Relaxed structures: Pt3La on amorphous SiO2

The learned potential PET-MAD made the oxide and the electrode by melting and quenching. DFT then relaxed the atoms toward forces of 0.1 eV/Å.

A periodic stack of oxide and electrode (La15O68Pt44Si34), relaxed in r2SCAN:
161
Lattice="10.5 0 0 0 10.5 0 0 0 25.9505" pbc="T T T"
Si 5.639 1.095 0.174
O 2.181 3.337 0.205
Si 2.464 7.465 0.28
O 6.758 7.708 0.44
O 9.245 8.905 0.417
O 4.173 1.657 0.545
Si 5.326 8.526 0.483
O 1.971 5.94 0.573
O 8.572 3.188 0.893
Si 8.176 8.007 1.208
Si 3.053 2.554 1.283
O 6.666 1.378 1.398
O 2.056 8.475 1.494
O 8.974 6.696 1.797
Si 7.991 2.094 1.993
O 5.001 8.829 2.044
O 1.975 1.66 2.097
O 3.771 3.562 2.343
O 9.068 0.931 2.402
O 7.678 8.811 2.523
Si 1.803 8.929 3.043
Si 6.173 8.904 3.117
O 0.208 9.378 3.119
Si 9.232 6.268 3.328
O 7.558 2.751 3.436
Si 9.785 0.14 3.634
Si 1.927 1.27 3.67
O 10.431 5.187 3.744
O 2.563 10.249 3.667
O 2.396 7.674 3.909
O 6.152 10.314 3.887
Si 3.756 3.622 3.964
O 7.853 5.719 4.004
O 5.951 7.673 4.121
O 0.41 1.158 4.256
O 3.439 5.155 4.418
O 2.724 2.446 4.469
O 9.841 7.344 4.462
O 5.191 3.196 4.552
Si 6.724 2.803 4.833
O 8.675 10.244 4.824
Si 2.936 6.593 5.005
Si 0.069 6.026 5.201
Si 7.07 10.403 5.221
Si 7.835 5.431 5.618
O 6.807 1.417 5.714
Si 5.777 7.661 5.723
O 7.291 3.935 5.846
O 1.541 6.224 5.804
O 4.177 7.257 5.888
O 9.364 5.535 6.193
O 6.393 9.177 6.16
O 6.725 6.451 6.302
La 10.139 9.228 7.854
La 4.595 10.321 8.504
La 5.622 5.178 8.808
Pt 10.109 3.883 8.893
Pt 2.456 7.656 8.91
Pt 1.776 2.379 9.071
Pt 2.068 5.043 9.213
Pt 10.409 6.793 9.272
Pt 1.839 10.277 9.349
Pt 7.63 0.142 9.385
Pt 10.001 1.261 9.451
Pt 7.74 7.9 9.483
Pt 5.009 7.785 9.784
Pt 8.161 5.275 9.895
Pt 3.862 3.293 10.111
Pt 7.952 2.688 10.25
Pt 5.645 1.418 10.556
Pt 9.845 9.325 10.778
Pt 3.794 5.75 11.264
La 0.523 4.251 11.504
La 1.768 7.836 11.582
Pt 3.811 10.228 11.559
Pt 6.459 6.347 11.673
Pt 5.776 3.769 11.932
Pt 9.067 6.953 11.892
La 7.058 9.422 11.879
La 1.153 0.821 12.194
Pt 8.728 1.498 12.562
Pt 8.271 4.357 12.648
Pt 3.138 3.301 12.724
Pt 4.619 7.883 12.774
Pt 9.991 8.884 13.532
La 5.468 1.514 13.735
Pt 10.268 5.826 13.974
Pt 2.949 9.444 14.18
La 3.626 5.702 14.39
La 7.389 6.795 14.631
Pt 6.24 4.105 14.689
Pt 5.62 9.367 14.725
Pt 2.706 1.619 14.767
Pt 1.401 3.898 14.785
Pt 8.167 10.434 14.781
La 9.181 2.863 15.058
Pt 1.258 7.658 15.176
Pt 0.641 10.397 15.373
Pt 9.417 8.392 16.251
Pt 6.619 1.539 16.638
Pt 1.215 2.053 16.9
Pt 5.245 5.381 16.88
Pt 6.979 9.341 17.042
Pt 7.494 4.075 17.14
Pt 2.911 6.716 17.078
La 3.295 9.651 17.074
La 0.141 5.679 17.167
La 4.061 2.782 17.416
Pt 7.681 6.733 17.411
La 9.284 0.32 17.906
Pt 9.7 3.153 18.127
Pt 5.188 7.733 18.086
O 3.651 0.579 18.973
Si 5.192 8.577 20.148
O 10.097 9.369 20.156
O 8.091 0.603 20.261
O 3.352 2.688 20.342
Si 3.166 1.042 20.41
O 5.053 4.712 20.47
O 5.893 10.068 20.582
O 1.649 0.504 20.698
O 5.91 2.294 20.777
Si 6.658 0.907 21.05
O 5.965 7.298 20.984
Si 4.653 3.282 21.13
Si 8.839 9.919 21.111
O 3.889 8.727 21.227
Si 0.648 9.952 21.33
Si 5.504 5.87 21.525
O 7.891 8.764 21.673
O 3.946 0.704 21.837
O 9.889 0.138 22.148
O 1.197 8.788 22.307
O 6.663 5.104 22.459
O 4.186 6.061 22.505
Si 4.181 9.713 22.49
O 7.287 1.039 22.593
O 4.241 3.472 22.697
Si 7.066 8.543 23.09
O 5.667 9.4 23.127
Si 3.964 4.84 23.556
O 3.099 9.681 23.733
O 6.632 7.159 23.782
Si 1.604 9.058 23.868
Si 6.642 5.564 24.039
O 8.332 8.912 24.024
Si 7.675 1.609 24.069
O 8.579 2.958 24.118
O 2.463 4.886 24.169
O 5.204 5.016 24.638
O 0.388 9.906 24.561
O 6.245 1.834 24.819
O 1.714 7.773 24.828
O 8.578 0.661 25.045
Si 9.32 9.734 24.967
O 7.857 5.161 25.057
Si 8.903 3.937 25.388
O 10.458 4.485 25.365
Si 1.584 4.688 25.535
O 5.533 10.002 25.804
O 4.069 7.647 25.93

A periodic stack of oxide and electrode (La15O68Pt44Si34), relaxed in r2SCAN:
161
Lattice="10.5 0 0 0 10.5 0 0 0 26.9056" pbc="T T T"
O 3.778 0.039 0.429
O 1.563 6.007 0.487
O 2.912 3.742 0.854
O 5.451 8.638 1.249
Si 6.854 7.878 1.441
O 10.288 7.688 1.51
O 8.03 8.939 1.747
Si 4.43 9.79 1.686
Si 0.742 6.427 1.826
O 1.884 1.511 2.06
O 10.379 5.092 2.205
O 10.201 10.293 2.152
Si 2.728 2.915 2.253
Si 9.516 8.836 2.37
O 3.202 9.017 2.4
O 5.268 0.363 2.558
O 6.74 6.816 2.677
Si 0.52 1.011 2.837
O 4.156 2.656 2.946
O 10.159 2.411 2.986
O 1.716 6.917 3.041
O 1.853 3.802 3.292
Si 0.23 3.919 3.279
O 4.261 6.728 3.441
Si 3.029 7.778 3.437
Si 4.962 1.459 3.699
O 9.439 8.331 3.912
Si 5.757 7.126 3.966
O 0.933 0.348 4.259
O 6.279 2.098 4.406
O 5.817 8.672 4.428
O 10.242 4.467 4.685
O 3.982 0.737 4.788
O 2.969 8.537 4.876
O 7.665 4.28 5.41
O 6.096 6.603 5.496
Si 9.209 8.16 5.517
Si 3.618 9.85 5.601
Si 6.872 2.858 5.734
Si 0.733 0.066 5.841
Si 9.162 4.872 5.797
O 9.262 6.531 5.915
O 7.799 8.796 5.991
Si 6.182 8.216 6.174
O 10.431 9.129 6.152
O 0.065 1.443 6.365
O 2.271 10.38 6.433
O 7.998 1.889 6.467
O 4.937 9.516 6.496
O 5.674 3.101 6.784
O 9.57 3.912 7.065
Si 9.447 2.243 7.336
La 3.436 2.424 7.726
La 6.873 0.146 8.219
Pt 4.02 6.82 8.33
La 6.388 4.903 8.451
Pt 6.528 7.831 8.621
La 1.18 8.129 8.852
Pt 1.911 0.567 9.33
Pt 9.663 1.202 9.348
Pt 3.316 4.551 9.355
Pt 4.156 9.246 9.383
Pt 8.884 6.399 9.634
Pt 8.859 9.062 9.634
Pt 7.117 2.414 9.982
Pt 4.637 1.248 10.108
Pt 9.469 3.815 10.056
Pt 0.901 5.681 10.4
La 4.344 6.721 11.203
La 1.719 2.749 11.273
Pt 4.927 3.547 11.316
Pt 7.139 7.644 11.313
Pt 0.195 10.121 11.266
Pt 7.266 4.927 11.395
Pt 1.708 7.909 11.713
Pt 2.976 10.223 11.699
Pt 5.551 9.634 11.789
La 8.075 0.801 12.216
Pt 9.359 3.519 12.674
La 9.572 6.559 12.651
Pt 2.109 5.597 12.947
Pt 1.31 0.763 13.424
Pt 6.594 3.384 13.527
Pt 3.934 3.726 13.744
Pt 7.157 8.791 13.79
Pt 9.971 9.329 13.77
La 4.612 0.804 14.079
Pt 1.264 3.36 14.095
Pt 9.593 1.831 14.706
La 6.116 6.114 14.681
La 2.027 8.164 14.693
Pt 8.69 4.553 15.009
Pt 0.561 5.629 15.341
Pt 9.014 7.449 15.534
Pt 7.188 1.814 15.809
Pt 3.117 5.095 15.907
Pt 0.901 0.172 15.968
Pt 8.654 10.097 15.961
Pt 2.799 2.188 16.103
Pt 5.132 3.374 16.196
Pt 6.13 9.493 16.31
Pt 3.402 10.102 16.62
Pt 4.231 7.566 16.759
La 0.09 2.916 17.147
Pt 6.929 7.005 17.239
Pt 7.335 4.274 17.285
Pt 1.675 6.878 17.435
Pt 9.614 5.809 17.735
La 5.381 1.1 18
La 10.45 9.069 18.049
La 4.79 5.358 18.377
O 0.44 1.154 18.849
Si 9.833 4.909 19.83
O 0.105 3.416 20.097
Si 0.73 1.907 20.213
O 2.346 2.183 20.541
O 8.346 4.573 20.562
O 5.811 5.832 20.809
O 4.822 1.019 20.856
O 0.014 5.931 21.033
O 10.317 8.642 21
Si 3.713 2.215 21.344
O 4.443 3.664 21.27
O 0.214 0.884 21.398
Si 7.399 5.561 21.367
O 8.178 6.967 21.604
Si 9.813 7.203 21.712
Si 0.081 9.927 22.046
Si 5.206 4.88 22.054
Si 4.754 0.362 22.404
O 4.018 9.423 22.454
O 6.724 4.715 22.649
O 3.703 1.579 22.856
O 1.422 9.555 22.901
O 9.212 9.844 22.949
O 4.174 5.465 23.113
O 6.126 0.356 23.253
O 10.076 7.468 23.327
Si 2.827 9.078 23.541
O 2.856 7.511 23.949
Si 9.177 8.631 24.071
O 10.492 1.571 24.412
O 7.787 7.871 24.387
Si 3.874 6.344 24.453
Si 6.351 0.406 24.888
O 5.275 7.002 24.945
O 3.208 9.899 24.864
O 7.85 0.968 25.216
Si 9.46 0.684 25.399
O 5.069 1.251 25.443
O 9.658 9.538 25.361
O 3.211 5.34 25.544
Si 6.557 7.86 25.451
O 6.166 9.435 25.538
Si 0.847 2.159 25.727
O 2.374 1.636 25.802
Si 3.61 0.606 25.857
O 1.025 3.768 25.941
O 10.223 1.391 26.706
Si 2.185 4.706 26.653
O 7.081 7.244 26.858

A periodic stack of oxide and electrode (La15O68Pt44Si34), relaxed in r2SCAN:
161
Lattice="10.5 0 0 0 10.5 0 0 0 27.3825" pbc="T T T"
O 3.289 6.976 0.004
Si 2.743 5.493 0.308
Si 1.214 9.749 0.282
O 0.395 2.335 0.445
O 0.614 8.271 0.409
Si 0.034 6.806 0.709
O 1.219 5.706 0.837
O 3.544 4.577 1.399
O 6.117 8.464 1.431
Si 3.6 2.936 1.487
O 1.086 0.112 1.646
Si 0.849 1.712 1.894
O 9.571 6.964 1.974
O 4.862 2.281 2.238
O 2.256 2.428 2.242
O 6.697 0.344 2.568
Si 6.516 9.226 2.813
O 10.2 1.928 3.014
Si 5.892 1.585 3.275
O 7.956 8.605 3.344
Si 9.122 7.451 3.437
O 6.785 2.823 3.848
O 5.201 9.024 3.771
O 8.45 6.154 4.13
O 0.021 7.731 4.267
O 2.817 0.048 4.536
O 5.239 0.896 4.592
Si 10.072 2.389 4.582
O 10.085 4.025 4.553
Si 4.354 10.019 4.787
O 4.261 4.366 4.875
Si 9.161 5.177 5.199
O 1.906 5.742 5.161
O 0.85 1.761 5.287
O 8.645 2.03 5.364
Si 7.302 3.006 5.38
Si 0.853 6.979 5.497
Si 2.189 0.975 5.779
Si 3.399 5.456 5.771
O 7.89 4.448 5.907
O 3.361 2.091 6.034
Si 4.389 3.281 6.149
O 10.049 6.15 6.187
O 4.046 6.851 6.174
O 4.253 9.318 6.232
O 1.744 8.057 6.267
O 5.981 2.856 6.364
Si 3.303 8.144 6.97
O 1.915 0.212 7.122
O 3.636 4.436 7.124
La 8.316 6.62 8.575
Pt 10.361 2.933 9.098
Pt 5.103 10.321 9.092
Pt 0.49 5.511 9.21
Pt 3.3 7.913 9.228
La 2.262 0.294 9.334
La 7.46 1.749 9.315
Pt 0.488 8.233 9.528
La 3.192 4.805 9.634
Pt 5.965 7.947 9.672
Pt 9.928 0.42 9.77
Pt 4.631 2.3 9.752
Pt 8.647 4.457 10.423
Pt 8.463 8.745 10.438
Pt 5.685 4.512 10.924
Pt 7.297 6.533 11.475
Pt 4.423 6.861 11.545
La 0.369 6.463 11.854
Pt 0.239 9.513 11.929
La 5.35 10.008 11.911
La 10.498 2.533 11.96
Pt 7.214 2.714 12.064
Pt 8.278 0.309 12.226
Pt 4.504 2.402 12.373
Pt 2.745 8.737 12.529
Pt 2.303 0.944 12.897
Pt 2.328 3.704 13.189
Pt 8.635 4.928 13.17
Pt 2.798 6.274 13.602
La 8.174 8.274 13.83
La 5.615 4.814 13.996
Pt 4.924 7.873 14.134
Pt 10.337 0.209 14.223
Pt 6.36 1.11 14.182
Pt 0.736 8.189 14.34
Pt 8.671 2.474 14.378
Pt 0.385 5.229 14.663
Pt 4.115 2.341 15.011
La 3.084 9.989 15.378
La 0.845 2.374 15.647
Pt 2.806 4.644 15.821
Pt 8.359 4.613 15.875
Pt 6.045 9.592 15.879
Pt 8.436 0.303 16.046
Pt 6.774 6.994 16.038
Pt 9.574 7.098 16.225
Pt 1.788 7.216 16.565
Pt 0.147 9.477 16.906
Pt 5.542 4.827 16.981
Pt 4.389 7.879 17.129
La 6.633 2.254 17.162
Pt 3.687 2.849 17.63
Pt 4.448 0.203 17.855
Pt 1.816 0.924 17.855
La 0.431 5.108 17.982
La 7.89 8.803 18.074
Pt 3.262 5.69 18.23
Pt 8.102 5.869 18.212
La 2.282 8.851 18.919
O 7.795 1.402 20.351
O 10.121 2.767 20.605
O 10.354 0.065 20.935
Si 9.36 1.372 20.981
O 0.4 7.943 21.084
O 0.782 5.154 21.235
Si 0.017 3.797 21.794
Si 7.151 1.321 21.931
O 6.253 10.462 21.904
Si 0.854 6.619 21.978
Si 0.091 9.315 21.976
O 8.708 1.387 22.491
O 9.214 4.324 22.63
O 2.322 7.004 22.567
O 4.134 8.92 22.816
O 9.203 9.147 22.77
O 6.322 2.339 22.911
O 0.899 2.927 22.852
O 1.446 9.433 22.907
O 10.293 6.596 23.207
Si 5.492 9.737 23.168
Si 2.677 8.402 23.349
O 6.687 8.777 23.748
Si 9.58 5.3 23.886
Si 8.252 9.163 24.076
O 5.026 0.447 24.156
Si 5.616 1.965 24.354
Si 0.739 3.052 24.472
O 8.226 0.13 24.727
O 0.266 4.585 24.742
O 4.541 3.076 24.801
O 8.29 5.688 24.768
O 2.738 8.158 24.949
O 10.115 2.147 25.177
O 2.094 2.558 25.156
O 8.882 8.173 25.165
O 6.585 1.862 25.646
Si 3.359 3.2 25.907
Si 8.423 6.831 25.93
Si 7.572 0.676 26.108
O 2.94 4.722 26.266
O 4.965 8.543 26.299
Si 3.398 8.283 26.441
O 0.414 0.048 26.507
Si 10.179 1.486 26.648
O 7.093 7.17 26.76
O 9.609 6.32 26.87
O 6.993 9.905 26.881
O 8.65 1.308 27.109
Si 6.287 8.508 27.216
O 2.75 9.552 27.203
O 3.666 2.433 27.304

A periodic stack of oxide and electrode (La15O68Pt44Si34), relaxed in r2SCAN:
161
Lattice="10.5 0 0 0 10.5 0 0 0 26.2152" pbc="T T T"
O 3.233 9.159 0.009
Si 7.208 4.496 0.077
O 5.884 5.42 0.167
O 10.415 3.265 0.571
O 8.553 5.216 0.621
Si 4.396 5.832 0.662
O 7.973 9.293 0.835
O 2.498 2.68 0.918
O 7.044 3.177 1.003
Si 9.885 4.607 1.302
O 0.554 5.721 1.254
O 4.358 7.265 1.433
Si 3.272 8.47 1.494
O 3.884 4.741 1.726
O 1.816 7.911 1.901
O 4.848 2.305 2.013
Si 3.504 3.208 2.057
O 9.659 7.705 2.21
Si 8.84 9.108 2.183
Si 0.596 6.962 2.308
Si 6.36 2.732 2.399
O 9.883 10.312 2.391
O 3.663 9.555 2.615
O 9.603 4.322 2.885
O 7.252 1.574 3.123
O 7.715 9.193 3.363
O 2.819 3.173 3.509
O 6.253 3.961 3.49
O 1.093 1.24 3.707
O 7.081 6.656 3.73
O 0.793 6.198 3.759
Si 0.002 0.04 3.903
Si 4.124 9.799 4.139
Si 10.356 4.911 4.203
Si 6.817 8.201 4.226
O 4.696 0.806 4.294
O 5.317 8.707 4.441
Si 1.734 2.493 4.5
Si 7.912 1.46 4.627
O 0.374 9.157 4.561
O 9.307 0.761 4.757
O 0.689 3.708 4.883
Si 6.551 3.788 5.079
O 7.955 2.985 5.189
O 9.249 5.649 5.162
Si 7.768 6.262 5.185
O 2.977 9.716 5.286
O 6.846 0.679 5.632
Si 5.321 1.303 5.72
O 7.545 7.823 5.719
O 2.411 1.894 5.845
O 5.375 2.919 5.762
O 6.753 5.19 5.887
Si 2.744 0.379 6.546
La 1.028 7.921 6.502
O 4.433 0.632 6.875
La 7.419 9.549 7.803
Pt 1.417 10.232 8.172
Pt 9.538 0.944 8.436
Pt 1.705 5.804 8.362
La 1.618 3.075 8.766
La 6.67 4.962 8.839
Pt 9.647 5.955 8.841
Pt 9.894 8.595 8.766
Pt 6.946 1.872 9.213
Pt 2.844 8.143 9.308
Pt 9.217 3.355 9.372
La 4.238 0.182 9.472
Pt 5.547 8.017 9.59
Pt 3.961 5.761 9.699
Pt 4.588 3.211 9.892
Pt 8.064 7.509 10.415
Pt 7.14 10.075 10.629
La 10.186 0.158 11.067
Pt 8.249 4.874 11.352
La 0.537 6.427 11.397
Pt 2.625 1.778 11.489
Pt 0.256 3.236 11.575
Pt 2.404 9.591 11.568
Pt 2.882 4.406 11.696
Pt 5.523 1.603 11.778
Pt 8.11 2.151 11.79
Pt 5.971 6.516 11.864
Pt 3.34 7.156 11.926
Pt 8.27 6.733 13.237
La 5.391 4.224 13.253
La 6.989 9.291 13.288
Pt 10.151 8.737 13.379
Pt 1.298 0.358 13.679
Pt 1.821 3.057 13.806
Pt 9.2 0.826 13.964
La 3.953 0.576 14.06
Pt 2.275 8.292 14.089
La 9.249 3.874 14.157
Pt 2.644 5.594 14.232
Pt 4.825 7.438 14.193
Pt 6.745 1.746 14.265
Pt 0.049 6.399 14.574
Pt 6.964 6.077 15.624
Pt 8.712 8.341 15.696
Pt 0.452 1.828 15.933
Pt 3.735 3.222 15.861
Pt 0.695 9.528 16.106
Pt 1.178 4.382 16.178
Pt 6.106 8.786 16.178
Pt 6.414 3.493 16.273
Pt 3.469 9.257 16.421
Pt 5.339 0.862 16.506
Pt 1.73 7.086 16.543
La 8.264 0.603 16.76
La 4.381 6.101 16.828
Pt 9.018 3.528 16.939
La 9.546 6.35 17.412
La 2.469 1.127 17.62
O 4.685 4.742 19.084
O 2.356 2.858 19.851
O 7.249 3.618 19.993
Si 3.481 4.113 20.078
O 10.049 3.943 20.159
Si 5.888 4.488 20.263
O 2.202 5.112 20.424
Si 1.143 3.834 20.568
Si 8.662 3.208 20.738
O 9.01 1.608 20.775
O 6.342 5.948 20.817
O 8.399 7.615 20.912
O 10.364 9.766 20.888
O 4.687 3.775 21.18
Si 9.434 8.628 21.659
Si 9.609 0.481 21.771
Si 7.195 6.909 21.798
O 1.06 3.394 22.125
O 8.332 3.569 22.277
O 8.566 9.854 22.382
O 6.328 8.098 22.474
O 10.274 7.706 22.691
O 10.421 1.095 23.045
O 7.847 6.039 22.991
O 2.052 5.453 23.302
Si 1.011 4.236 23.5
Si 8.427 4.615 23.499
O 10.001 4.729 23.845
Si 5.926 8.889 23.828
O 4.555 9.825 23.76
O 2.903 7.825 23.887
Si 0.005 8.023 24.275
O 0.752 9.458 24.335
Si 0.128 0.426 24.538
Si 2.331 6.462 24.517
O 7.023 9.755 24.58
O 7.529 4.113 24.742
O 1.602 3.468 24.768
Si 3.854 8.753 24.79
O 5.259 7.879 24.947
O 9.073 8.165 24.999
O 0.861 6.91 25.056
O 9.204 0.323 25.28
Si 8.303 9.508 25.496
O 1.086 1.169 25.572
O 3.303 5.883 25.663
Si 1.268 2.665 26.122

A periodic stack of oxide and electrode (La15O68Pt44Si34), relaxed in r2SCAN:
161
Lattice="10.5 0 0 0 10.5 0 0 0 26.5268" pbc="T T T"
O 6.208 4.549 0.1
Si 1.198 6.053 0.308
O 1.772 1.774 0.499
Si 0.842 3.124 0.59
O 7.747 9.763 0.721
O 5.148 7.95 0.76
O 1.405 4.58 0.964
O 1.271 9.702 0.963
O 0.722 7.126 1.431
Si 6.053 5.1 1.601
O 10.162 2.896 1.699
O 4.544 5.686 1.848
O 7.182 6.243 2.015
Si 4.407 7.302 2.037
Si 1.439 8.463 2.002
O 6.973 1.154 2.184
O 2.962 7.99 2.215
Si 7.926 10.307 2.196
O 9.474 0.139 2.551
O 6.57 4.11 2.817
Si 9.958 3.552 3.163
O 9.156 4.927 3.188
O 7.411 9.202 3.303
O 5.082 10.221 3.269
Si 5.867 1.148 3.351
Si 7.588 5.35 3.366
O 5.186 7.623 3.426
O 0.793 8.997 3.416
O 4.671 2.179 3.699
Si 0.078 10.421 3.715
O 1.242 1.084 3.842
O 0.94 3.703 3.85
Si 5.904 8.976 3.905
O 9.17 2.481 4.113
O 6.841 1.101 4.675
Si 1.429 2.451 4.735
O 7.206 5.894 4.795
O 9.75 0.1 5.164
Si 4.291 2.066 5.295
O 2.84 2.742 5.433
Si 9.458 1.706 5.498
O 5.798 8.944 5.539
O 4.21 0.544 5.843
O 0.409 2.257 6.033
O 5.55 2.799 6.082
Si 6.763 1.704 6.168
O 8.301 2.05 6.562
La 5.785 6.276 6.557
Si 5.097 9.925 6.741
O 6.396 0.483 7.164
Pt 0.624 5.775 7.747
Pt 2.458 7.632 7.655
La 10.043 8.597 7.69
Pt 3.203 5.161 7.903
Pt 8.578 6.047 8.087
La 1.532 2.407 8.474
Pt 4.369 9.107 8.662
Pt 6.821 7.881 8.755
Pt 4.535 3.323 8.988
Pt 6.89 4.362 8.981
Pt 1.677 9.879 8.975
Pt 9.661 3.991 9.295
La 6.82 1.016 9.627
Pt 3.71 0.925 9.78
Pt 10.111 0.851 10.24
La 1.598 5.988 10.377
La 4.989 6.171 10.406
Pt 8.407 9.243 10.443
Pt 0.399 8.749 10.989
La 8.627 6.322 11.087
Pt 3.17 8.78 11.058
Pt 5.834 9.012 11.083
Pt 3.207 3.249 11.299
Pt 5.878 3.267 11.31
Pt 8.478 2.719 11.423
Pt 0.602 3.106 11.38
Pt 4.818 0.935 12.136
La 1.812 0.557 12.487
Pt 3.369 6.755 12.9
Pt 0.596 7.036 12.966
Pt 7.326 4.633 13.063
Pt 6.215 7.071 13.129
Pt 1.932 4.546 13.277
La 8.063 9.673 13.365
Pt 4.367 9.133 13.502
Pt 6.907 1.906 13.575
La 9.784 3.335 14.003
La 4.656 4.016 14.077
Pt 8.786 6.632 14.173
Pt 4.581 0.991 14.779
Pt 1.889 2.29 15.006
Pt 2.281 10.024 15.171
Pt 0.158 8.456 15.285
Pt 0.712 5.864 15.405
Pt 10.27 0.567 15.619
Pt 6.651 6.97 15.83
Pt 5.76 9.357 15.814
La 3.37 7.298 15.925
Pt 7.939 4.418 15.96
Pt 8.337 9.285 16.169
La 7.19 1.607 16.513
Pt 2.746 4.527 16.49
Pt 5.378 4.867 16.687
Pt 4.399 2.498 16.951
Pt 0.155 3.825 17.03
Pt 4.149 10.462 17.494
La 8.864 6.503 17.584
La 1.735 1.283 17.692
O 7.741 5.276 19.109
Si 0.477 4.178 19.254
O 1.236 5.691 19.569
O 1.444 2.835 19.804
O 9.75 4.096 20.376
Si 8.282 4.839 20.529
O 2.407 0.44 20.762
O 2.386 8.055 20.798
Si 1.85 6.445 20.892
Si 1.521 1.837 21.093
O 9.645 8.615 21.05
O 0.029 1.073 21.151
O 8.547 6.23 21.342
O 7.264 3.933 21.449
O 2.98 5.396 21.428
Si 2.311 9.503 21.618
Si 10.017 10.091 21.722
O 0.63 6.541 21.937
Si 9.655 7.2 21.941
O 2.202 2.839 22.235
O 4.737 3.591 22.359
O 8.585 10.426 22.364
Si 3.215 4.159 22.475
O 0.894 9.613 22.458
Si 6.335 3.389 22.651
O 3.373 9.678 22.828
O 6.712 1.799 22.888
Si 7.994 0.977 23.427
O 9.317 7.337 23.506
O 9.223 1.999 23.776
O 2.972 4.938 23.917
O 6.639 4.138 24.05
O 2.425 7.694 24.121
Si 2.909 9.257 24.335
Si 3.176 6.351 24.703
O 7.748 0.122 24.781
O 4.752 6.721 24.862
Si 9.326 6.867 25.045
O 1.864 10.3 25.043
O 6.697 8.357 25.234
Si 9.515 2.255 25.342
O 4.214 9.272 25.281
O 8.205 5.738 25.369
Si 7.343 4.37 25.478
O 0.231 3.281 25.614
O 0.192 6.182 25.581
Si 5.203 8.055 25.681
Si 7.893 9.311 25.732
O 9.181 8.326 25.755
O 8.191 3.028 25.901
O 10.091 0.843 26.019
O 2.672 6.322 26.243
Si 1.141 0.38 26.387

A periodic stack of oxide and electrode (La15O68Pt44Si34), relaxed in r2SCAN:
161
Lattice="10.5 0 0 0 10.5 0 0 0 24.9607" pbc="T T T"
O 9.04 2.406 0.448
Si 6.602 4.636 0.363
Si 3.868 5.731 0.446
O 5.454 9.417 0.583
O 3.042 4.351 0.758
O 8.004 9.571 0.762
Si 4.185 10.435 0.835
O 5.369 5.466 0.937
Si 0.362 6.876 0.956
O 0.73 5.304 1.097
O 9.237 6.923 1.051
O 1.003 2.585 1.236
O 2.883 9.553 1.228
O 3.348 6.963 1.317
Si 1.656 4.06 1.543
O 7.772 4.621 1.491
Si 10.013 2.032 1.676
O 4.353 1.026 2.032
O 9.86 0.433 2.065
Si 8.43 5.962 2.074
O 1.093 7.789 2.116
Si 2.676 8.203 2.064
Si 8.369 10.197 2.219
O 7.461 0.966 2.622
O 7.214 6.763 2.776
O 9.573 2.965 2.926
O 1.808 4.051 3.174
O 9.572 5.663 3.178
O 8.094 9.097 3.44
Si 4.618 1.641 3.521
O 5.811 2.81 3.466
O 3.452 8.478 3.497
O 3.537 5.959 3.854
Si 6.903 1.661 3.983
Si 7.388 7.737 4.042
O 3.221 2.081 4.227
O 5.629 0.675 4.431
Si 9.575 2.931 4.531
Si 2.027 3.13 4.507
Si 4.175 7.383 4.461
O 5.807 7.703 4.702
Si 9.697 5.901 4.753
O 8.206 2.095 4.895
O 0.598 2.444 4.922
Si 2.389 5.855 5.063
O 0.776 6.319 5.085
O 8.501 7.015 5.092
O 9.398 4.381 5.34
O 2.424 4.309 5.616
O 3.242 7.077 5.861
Pt 7.439 0.187 7.78
Pt 6.076 2.467 7.843
La 6.147 8.111 7.816
Pt 4.759 0.132 7.993
La 8.787 3.404 8.104
La 0.73 7.987 8.062
Pt 2.109 0.308 8.277
Pt 10.016 0.509 8.29
La 3.207 4.699 8.601
Pt 3.417 8.656 9.04
Pt 1.087 2.555 9.263
Pt 8.697 8.974 9.305
Pt 0.279 5.137 9.445
Pt 3.927 2.24 9.546
Pt 7.7 6.425 9.566
Pt 6.065 4.262 9.698
Pt 4.943 6.704 10.138
La 6.471 0.973 10.492
Pt 9.443 1.738 10.625
Pt 2.304 6.776 10.563
Pt 10.087 7.301 10.782
La 1.398 10.044 11.032
Pt 2.465 3.628 11.415
La 8.623 4.456 11.725
Pt 4.197 8.964 11.654
Pt 3.475 1.196 11.994
Pt 9.228 9.719 11.957
Pt 5.784 5.169 12.209
La 6.878 7.869 12.194
Pt 0.813 5.368 12.461
Pt 8.136 1.523 12.862
Pt 5.706 0.183 13.297
Pt 9.936 7.464 13.408
La 0.552 2.346 13.563
La 2.783 7.067 13.781
La 4.476 3.064 13.957
Pt 3.151 9.952 14.039
Pt 7.314 4.093 14.208
Pt 0.413 9.85 14.189
Pt 8.173 9.537 14.543
Pt 5.213 5.934 14.755
Pt 7.745 6.764 14.768
Pt 5.643 8.685 14.949
Pt 10.042 5.214 14.977
Pt 7.055 1.423 15.24
Pt 1.822 0.784 15.918
Pt 9.952 7.848 16.125
Pt 1.93 8.616 16.273
Pt 0.579 3.058 16.369
Pt 8.551 3.242 16.394
Pt 3.153 2.876 16.541
Pt 5.747 3.096 16.732
La 9.336 0.237 16.936
Pt 4.239 7.813 16.907
Pt 4.082 5.234 17.008
La 5.229 0.175 17.137
Pt 7.285 8.25 17.174
La 1.315 5.776 17.339
La 7.179 5.487 17.354
O 7.313 0.404 18.55
O 9.517 1.34 19.391
Si 7.063 8.094 19.432
O 1.88 1.421 19.62
O 6.658 6.457 19.694
Si 7.904 1.13 19.815
O 4.598 1.979 19.901
O 7.192 2.563 20.125
O 1.451 5.371 20.116
Si 0.371 1.542 20.245
O 6.018 9.007 20.47
Si 3.161 1.705 20.6
Si 5.73 2.819 20.749
O 8.242 8.282 20.711
O 5.465 4.411 20.774
O 0.236 3.044 20.904
Si 6.395 5.698 21.09
Si 1.468 4.045 21.187
O 0.343 0.336 21.303
O 7.793 0.335 21.255
O 2.784 3.127 21.32
Si 1.709 6.375 21.441
O 3.217 6.888 21.401
Si 7.26 9.312 21.529
O 7.828 5.157 21.648
O 3.38 0.515 21.67
O 0.745 7.602 21.807
O 5.69 6.72 22.136
O 5.563 2.274 22.287
O 1.459 5.085 22.449
Si 4.228 7.194 22.629
Si 0.316 0.13 22.884
O 7.983 2.498 23.018
O 4.03 8.769 23.007
Si 8.503 5.394 23.095
O 9.125 6.858 23.129
Si 3.293 10.223 23.069
Si 10.364 7.846 23.159
O 6.984 9.112 23.159
O 9.832 9.384 23.221
O 1.727 10.081 23.42
O 10.464 1.594 23.484
Si 6.504 2.201 23.586
O 9.617 4.277 23.554
Si 9.339 2.698 23.846
O 3.825 6.224 23.869
O 7.263 5.449 24.113
O 3.893 0.578 24.325
O 6.612 0.833 24.374
O 0.764 7.48 24.47
Si 6.789 9.773 24.644
O 6.067 3.239 24.75
